Relaxed surfaces of Ca5Cr3O13 (P63/m)

Miller indices refer to the conventional cell with roughly a = 9.6 Å, c = 7.0 Å. A slab's termination, or an adsorbate's site, needn't be the most stable one. Unless it was free, the lattice is the bulk crystal's, which may come from another functional.

A (11-21) slab (30 Ca, 18 Cr and 78 O atoms, net moment 12 μB), relaxed in r2SCAN with the first 48 atoms held:
126
Lattice="11.9191 0 0 0.1199 11.9185 0 0 0 27.0941" pbc="T T F"
Ca 11.872 9.155 11.483
O 4.743 10.28 11.538
O 7.296 1.638 11.583
Ca 0.167 2.763 11.639
Ca 7.995 3.982 11.57
Ca 4.044 7.936 11.552
Ca 2.765 0.079 11.7
O 2.4 6.251 11.918
O 4.64 1.543 12.028
O 6.395 7.93 12.228
O 9.576 8.419 12.208
O 2.07 9.738 12.453
O 1.013 1.003 12.554
Cr 6.122 1.628 12.791
Ca 3.946 3.846 12.771
O 0.529 4.635 13.099
O 9.697 3.632 13.2
Cr 1.308 6.109 13.176
O 0.112 7.295 13.199
O 7.662 5.629 13.259
O 4.943 5.954 13.344
Cr 6.417 6.734 13.413
O 9.758 0.912 13.524
Ca 10.003 5.97 13.538
O 6.214 3.101 13.57
Ca 6.089 9.961 13.556
Cr 9.675 9.197 13.681
O 11.149 9.977 13.75
O 8.43 10.302 13.835
O 6.275 0.381 13.894
O 4.061 8.636 13.896
Cr 2.865 9.822 13.918
O 3.644 11.296 13.995
Ca 0.107 0.166 14.323
Cr 9.85 2.385 14.303
O 3.04 3.009 14.54
O 2.103 6.193 14.641
O 6.517 7.512 14.886
O 9.698 8.001 14.866
O 11.332 2.47 15.067
O 1.773 9.68 15.176
Ca 1.288 3.933 15.394
Ca 7.977 0.03 15.524
Ca 3.886 1.249 15.455
O 8.676 2.374 15.511
Ca 0.129 7.995 15.543
O 11.349 5.651 15.556
Ca 4.22 6.776 15.611
O 3.372 9.912 7.725
O 10.435 1.803 7.866
O 0.71 9.852 7.925
Ca 11.859 3.624 8.069
O 10.335 5.197 8.118
O 5.863 4.658 8.184
Ca 8.122 5.442 8.189
O 2.196 4.206 8.285
Ca 10.621 8.909 8.537
Cr 2.173 9.806 8.739
O 9.192 7.325 8.883
O 3.845 2.063 8.965
O 8.195 0.651 9.109
Cr 9.271 1.914 9.09
Ca 11.786 0.121 9.185
O 1.095 2.016 9.325
O 8.26 3.303 9.262
O 5.65 11.563 9.349
Cr 2.538 2.943 9.365
Ca 6.102 1.905 9.541
O 5.843 8.869 9.552
Cr 5.563 5.175 9.717
Cr 10.611 5.973 9.694
Ca 1.862 6.055 9.734
O 2.345 8.467 9.716
O 2.085 11.147 9.727
O 11.719 7.359 9.787
O 11.903 4.767 10.021
O 4.251 6.164 9.965
O 7.022 5.922 10.145
O 10.669 10.473 10.16
Cr 5.895 10.298 10.314
O 10.258 1.694 10.498
Ca 7.979 7.956 10.61
O 5.576 3.856 10.782
O 2.525 3.562 10.905
O 9.651 5.694 11.039
O 7.374 10.355 11.075
Ca 9.156 11.806 11.399
Ca 6.936 4.125 15.695
O 8.718 5.576 16.019
O 6.441 10.237 16.055
O 1.528 0.45 16.189
O 10.396 0.156 16.313
Ca 8.113 7.975 16.485
O 5.715 2.318 16.596
Cr 10.197 5.633 16.78
O 5.423 5.458 16.934
O 9.07 10.009 16.949
O 11.841 9.767 17.129
O 4.189 11.164 17.073
O 4.373 8.572 17.307
O 2.088 4.784 17.368
O 1.828 7.464 17.378
Ca 2.311 9.876 17.36
Cr 5.481 9.958 17.4
Cr 10.529 10.756 17.377
O 10.249 7.062 17.542
Ca 9.87 2.108 17.553
Cr 1.515 1.069 17.729
O 10.442 4.368 17.745
O 7.713 0.709 17.832
O 2.958 1.997 17.769
Ca 4.186 3.892 17.909
Cr 6.701 2.098 18.004
O 7.777 3.362 17.985
O 0.208 1.949 18.129
O 6.9 8.606 18.211
Cr 2 6.125 18.355
Ca 5.471 7.022 18.557
O 1.977 11.725 18.809
Ca 7.97 10.489 18.905
O 10.229 11.273 18.91
Ca 4.113 0.388 19.025
O 5.757 10.734 18.976
O 5.538 2.21 19.228
O 3.463 6.079 19.169
O 0.8 6.019 19.369

A (10-12) slab (40 Ca, 24 Cr and 104 O atoms, net moment 16 μB), relaxed in r2SCAN with the first 74 atoms held:
168
Lattice="9.6828 0 0 0 18.1544 0 0 0 29.3819" pbc="T T F"
Cr 7.551 2.245 11.88
O 8.037 10.956 12.031
O 2.122 14.672 11.952
O 1.903 7.199 12.128
O 4.025 4.899 12.241
Ca 1.115 1.04 12.379
Ca 3.8 10.157 12.363
Ca 0 5.158 12.536
O 0.859 9.696 12.553
Ca 4.841 14.248 12.566
O 5.239 0.385 12.651
O 6.964 5.892 12.669
O 8.866 14.273 12.958
Cr 3.794 17.739 12.982
O 4.841 8.412 13.086
Ca 6.998 8.372 13.102
O 0 17.489 13.086
Ca 7.527 17.529 13.069
Cr 1.048 8.162 13.189
O 5.658 11.628 13.214
O 7.561 1.854 13.502
O 9.285 7.362 13.521
Ca 4.841 2.588 13.636
Ca 0 11.653 13.606
O 3.982 16.205 13.618
Ca 3.726 6.707 13.792
Ca 1.041 15.744 13.809
O 0.817 2.848 13.931
O 2.939 0.548 14.044
O 6.488 14.945 14.14
O 2.719 11.229 14.219
O 1.635 5.382 14.342
Cr 6.973 5.502 14.292
Cr 8.02 14.329 14.395
O 8.445 4.746 14.605
O 1.903 8.232 14.621
O 5.629 4.584 14.672
O 4.054 13.571 14.71
O 7.78 9.922 14.761
O 1.238 13.409 14.777
Cr 1.662 3.826 14.986
O 8.048 12.773 15.04
Cr 2.71 12.653 15.09
O 3.195 3.209 15.242
O 6.964 6.926 15.162
O 6.744 17.607 15.338
O 8.866 15.306 15.451
Ca 8.642 2.41 15.573
Ca 5.957 11.448 15.589
Ca 4.841 15.566 15.746
O 5.7 1.95 15.764
Ca 0 6.501 15.776
O 0.397 10.793 15.861
O 2.122 16.3 15.88
O 4.025 6.526 16.168
Cr 8.635 9.993 16.192
Ca 2.156 0.626 16.313
O 0 0.665 16.296
O 4.841 9.742 16.296
Ca 2.685 9.782 16.28
Cr 5.889 0.415 16.4
O 0.817 3.881 16.424
O 2.719 12.262 16.713
O 4.444 17.77 16.731
Ca 4.841 3.907 16.816
O 8.824 8.458 16.828
Ca 0 12.996 16.846
Ca 5.883 7.998 17.019
Ca 8.568 17.114 17.003
O 5.658 13.256 17.141
O 7.78 10.955 17.254
O 7.561 3.482 17.43
O 1.646 7.199 17.35
Cr 2.131 15.909 17.502
O 0.409 0.108 7.685
O 1.355 2.627 7.882
O 3.202 8.638 8.014
O 7.579 7.625 8.25
O 1.321 10.603 8.339
Cr 1.353 1.123 8.523
O 4.018 11.122 8.479
Cr 2.797 10.048 8.722
O 2.84 0.476 8.811
O 6.563 14.844 8.876
Ca 5.701 8.632 9.291
O 5.877 17.557 9.309
Ca 4.733 13.128 9.421
O 2.438 13.759 9.426
Ca 8.578 17.609 9.445
Ca 0.121 3.751 9.495
O 0.354 7.901 9.507
Cr 8.476 7.323 9.58
O 4.126 3.65 9.78
O 8.438 5.655 9.947
O 4.751 6.885 9.919
Ca 2.615 7.109 9.944
O 0.08 15.933 9.855
Cr 5.952 16 9.902
O 0.56 1.319 9.985
Ca 2.21 16.123 10.009
O 2.662 9.631 10.348
Ca 4.554 1.194 10.386
O 4.485 15.326 10.443
Ca 0.22 10.165 10.451
O 1.703 4.758 10.677
Ca 5.888 5.249 10.717
O 5.688 10.478 10.741
Ca 8.555 14.349 10.669
O 7.709 8.246 10.756
O 7.709 0.813 11.047
Cr 2.132 13.277 10.998
Cr 3.196 3.953 11.12
O 6.45 13.101 11.074
O 0.664 12.406 11.166
O 7.023 16.072 11.218
O 3.588 12.497 11.411
O 6.044 2.932 11.526
O 8.844 3.276 11.466
O 2.933 17.776 11.517
O 3.073 2.416 11.843
Cr 6.493 11.538 11.77
O 6.61 15.738 17.539
Cr 3.19 6.616 17.612
O 6.75 0.379 17.865
O 0.839 14.878 17.916
O 3.638 15.223 17.856
O 6.095 5.658 17.971
O 2.66 2.082 18.164
O 9.019 5.748 18.216
O 3.233 5.053 18.308
Cr 6.487 14.201 18.262
O 1.974 17.341 18.334
Cr 7.551 4.877 18.384
O 3.995 7.677 18.641
O 1.974 9.908 18.625
Ca 1.128 3.805 18.713
Ca 3.795 12.906 18.665
O 7.98 13.396 18.705
O 5.198 2.828 18.939
Ca 9.462 7.99 18.931
O 7.021 8.523 19.034
Ca 5.129 16.96 18.996
Ca 7.473 2.031 19.373
Ca 7.068 11.046 19.438
O 1.245 12.5 19.435
O 9.123 16.836 19.396
Cr 3.731 2.155 19.48
O 9.603 2.221 19.527
O 4.931 11.269 19.463
O 5.557 14.504 19.602
Cr 1.207 10.831 19.802
Ca 1.105 0.545 19.936
O 9.329 10.254 19.875
Ca 9.562 14.404 19.887
O 7.245 4.395 19.956
Ca 4.95 5.027 19.961
O 3.805 0.598 20.073
Ca 3.982 9.522 20.091
O 3.12 3.311 20.506
O 6.843 17.678 20.571
Cr 6.886 8.107 20.66
O 5.664 7.032 20.903
Cr 8.33 17.032 20.859
O 8.362 7.551 21.043
O 2.104 10.529 21.132
O 6.481 9.517 21.368
O 8.328 15.527 21.5
O 9.274 18.047 21.697

A (10-11) slab (20 Ca, 12 Cr and 52 O atoms, net moment 8 μB), relaxed in r2SCAN with the first 38 atoms held:
84
Lattice="9.6828 0 0 4.8414 10.8916 0 0 0 26.7468" pbc="T T F"
O 10.08 10.658 11.31
Cr 6.973 5.14 11.37
O 11.318 5.04 11.453
Ca 4.841 2.162 11.602
O 7.561 1.422 11.691
O 10.499 2.497 11.808
O 6.964 6.757 11.783
O 8.445 4.509 11.893
Cr 8.635 9.991 11.863
O 5.629 4.374 12.005
O 4.841 9.783 12.036
Ca 12.368 9.816 12.008
Cr 11.345 3.743 12.528
Ca 9.683 6.532 12.494
O 2.939 0.333 12.594
O 4.025 6.672 12.861
O 8.824 8.712 12.923
O 3.195 3.229 12.954
Ca 5.883 8.328 13.241
Ca 8.642 2.563 13.506
O 5.7 2.179 13.824
O 11.329 7.663 13.793
O 10.499 4.22 13.886
Cr 3.179 7.149 14.219
O 11.586 10.559 14.153
Ca 4.841 4.359 14.253
Ca 2.156 1.076 14.739
O 9.683 1.109 14.711
O 8.896 6.517 14.742
Cr 5.889 0.9 14.884
O 6.079 6.382 14.854
O 4.025 8.394 14.939
O 7.561 4.135 14.964
Ca 9.683 8.729 15.145
O 6.964 9.47 15.056
O 3.206 5.852 15.294
O 4.444 0.234 15.437
Cr 7.551 5.752 15.377
O 4.023 2.824 7.498
O 10.186 8.664 8.427
O 1.53 3.226 8.512
Ca 5.523 4.416 8.506
O 11.503 6.262 8.711
Cr 3.052 2.77 8.812
Ca 9.854 10.812 9.064
O 5.17 6.45 9.16
O 8.902 2.065 9.44
Cr 10.674 7.45 9.428
O 6.076 2.075 9.496
O 3.124 1.251 9.56
Ca 7.029 7.459 9.609
O 12.253 10.678 9.585
O 7.343 4.942 9.676
O 3.778 3.825 9.904
Ca 9.634 4.25 9.893
Cr 7.539 1.369 10.017
O 9.303 6.738 10.091
O 7.735 9.526 10.466
Ca 3.564 6.137 10.592
O 11.603 7.949 10.722
Ca 1.158 0.368 10.963
Ca 13.366 10.524 15.784
O 2.921 2.943 16.025
Ca 10.96 4.755 16.155
O 6.789 1.365 16.281
O 5.221 4.153 16.655
Cr 6.986 9.522 16.73
O 10.746 7.067 16.843
Ca 4.891 6.641 16.854
Ca 7.495 3.433 17.138
O 7.181 5.95 17.071
O 2.272 0.214 17.162
O 11.4 9.641 17.187
Cr 3.851 3.442 17.318
O 5.623 8.827 17.306
O 8.448 8.817 17.251
O 9.354 4.441 17.587
Ca 4.671 0.079 17.683
Cr 11.472 8.121 17.935
O 3.021 4.629 18.035
Ca 9.002 6.475 18.241
O 12.994 7.666 18.234
O 4.339 2.228 18.32
O 10.501 8.067 19.249

A (11-22) slab (40 Ca, 24 Cr and 104 O atoms, net moment 16 μB), relaxed in r2SCAN with the first 74 atoms held:
168
Lattice="11.9191 0 0 0 16.7712 0 0 0 28.8535" pbc="T T F"
Cr 4.27 11.807 12.046
O 10.217 5.632 12.055
O 4.248 13.491 12.062
O 9.885 12.354 12.294
O 0.135 0.754 12.398
Ca 9.785 1.846 12.365
O 7.429 13.849 12.395
Ca 9.725 14.882 12.408
Cr 3.771 16.5 12.404
O 3.618 1.39 12.514
O 11.875 10.554 12.526
O 3.559 4.242 12.556
O 9.202 9.522 12.783
O 5.431 6.217 12.874
O 8.879 0 13.015
O 2.92 8.386 13.015
O 6.547 9.139 13.028
O 5.252 16.017 13.002
O 6.368 2.168 13.156
O 2.597 15.635 13.247
O 8.24 4.144 13.474
O 8.182 6.995 13.516
O 11.843 14.603 13.505
O 11.665 7.632 13.633
Cr 8.028 8.656 13.626
Ca 2.074 10.274 13.622
O 4.37 11.307 13.635
Ca 2.014 6.54 13.665
O 1.914 12.803 13.737
O 1.583 2.754 13.975
O 7.551 11.666 13.969
Cr 7.529 13.35 13.985
Ca 7.128 0.043 14.273
O 10.782 2.922 14.266
Cr 7.148 3.15 14.258
Ca 3.924 2.795 14.414
Ca 9.883 5.59 14.414
Ca 9.902 11.181 14.44
Ca 3.942 13.976 14.44
Cr 0.718 13.621 14.595
O 9.003 13.849 14.588
Ca 0.738 16.728 14.581
Cr 0.337 3.421 14.869
O 0.315 5.105 14.885
O 6.284 14.017 14.878
O 5.952 3.969 15.117
O 3.496 5.464 15.218
Ca 5.792 6.497 15.231
Cr 11.757 8.115 15.227
O 8.121 9.139 15.221
Ca 5.852 10.232 15.188
O 7.942 2.168 15.349
O 11.604 9.776 15.337
O 11.545 12.627 15.379
O 5.269 1.137 15.607
O 1.498 14.603 15.697
O 10.906 0 15.838
O 1.319 7.632 15.825
O 4.946 8.386 15.838
O 2.614 0.754 15.852
O 2.435 10.554 15.98
O 10.583 7.249 16.07
O 7.91 6.217 16.328
O 4.307 12.53 16.297
O 4.248 15.381 16.339
Cr 4.095 0.271 16.449
Ca 10.06 1.889 16.445
O 0.437 2.922 16.458
Ca 10 14.925 16.489
O 7.732 16.017 16.456
O 9.901 4.417 16.56
O 3.618 3.28 16.792
Cr 3.596 4.965 16.808
O 9.569 11.139 16.798
O 3.018 2.041 7.525
O 3.961 4.747 7.938
O 8.164 7.902 8.026
O 9.517 3.036 8.099
O 6.798 3.184 8.549
Cr 3.202 3.361 8.479
Ca 10.178 6.769 8.773
Ca 5.874 5.46 8.854
Ca 11.603 2.719 9.05
Cr 8.31 3.541 9.079
Ca 3.735 0.499 9.191
O 1.691 3.854 9.168
O 8.284 5.236 9.213
O 11.215 4.935 9.524
Cr 7.711 8.307 9.539
Ca 1.687 6.194 9.667
O 0.008 7.581 9.736
O 7.536 9.906 9.748
O 3.926 2.679 9.903
O 5.737 0.148 9.979
O 1.328 1.016 9.971
O 6.322 7.476 10.012
O 10.598 0.822 10.188
O 10.405 10.607 10.348
O 8.945 7.707 10.518
O 8.425 2.923 10.633
O 3.859 6.274 10.63
Cr 0.09 0.255 10.819
Ca 6.086 2.148 10.78
O 0.228 12.615 10.787
O 0.107 15.387 10.77
O 5.974 4.53 10.912
O 3.452 15.757 10.868
Ca 5.848 15.057 11.031
Cr 11.456 4.853 11.224
O 5.547 11.252 11.188
O 11.566 3.164 11.355
Cr 11.116 11.559 11.443
Ca 2.025 2.866 11.544
Ca 10.998 8.444 11.525
O 2.863 11.255 11.46
Ca 7.9 5.663 11.644
Cr 4.644 5.231 11.744
O 1.078 5.385 11.722
Ca 7.824 11.097 11.689
Ca 1.837 14.084 11.68
Ca 4.722 8.258 11.856
Ca 3.145 8.514 16.998
O 6.788 11.386 17.131
Cr 3.222 11.54 17.109
Ca 6.029 2.687 17.174
Ca 0.042 5.675 17.164
Ca 11.885 11.109 17.209
Ca 8.787 8.328 17.329
Ca 5.841 13.905 17.31
Cr 8.669 5.213 17.41
O 5.003 5.517 17.394
O 8.219 13.608 17.498
Cr 8.329 11.918 17.629
O 2.32 5.519 17.665
Ca 2.018 1.715 17.822
O 1.892 12.241 17.942
O 4.414 1.015 17.986
Cr 7.776 16.517 18.034
O 7.759 1.384 18.083
O 7.638 4.156 18.066
Ca 1.78 14.623 18.074
O 4.007 10.497 18.223
O 11.36 13.848 18.221
O 10.84 9.065 18.336
O 9.38 6.164 18.506
O 9.187 15.949 18.666
O 1.544 9.295 18.842
O 6.538 15.755 18.882
O 2.129 16.623 18.874
O 3.94 14.092 18.95
O 0.33 6.865 19.105
O 7.858 9.19 19.118
Ca 6.179 10.578 19.186
Cr 0.155 8.464 19.315
O 8.571 11.836 19.33
O 11.501 11.536 19.64
O 6.175 12.917 19.686
Ca 4.131 16.273 19.663
Cr 11.475 13.23 19.774
Ca 8.182 14.052 19.804
Ca 1.992 11.311 19.999
Ca 9.607 10.003 20.08
O 1.069 13.587 20.304
Cr 4.664 13.411 20.374
O 11.621 8.869 20.828
O 10.269 13.736 20.754
O 3.905 12.024 20.916
O 4.848 14.731 21.329
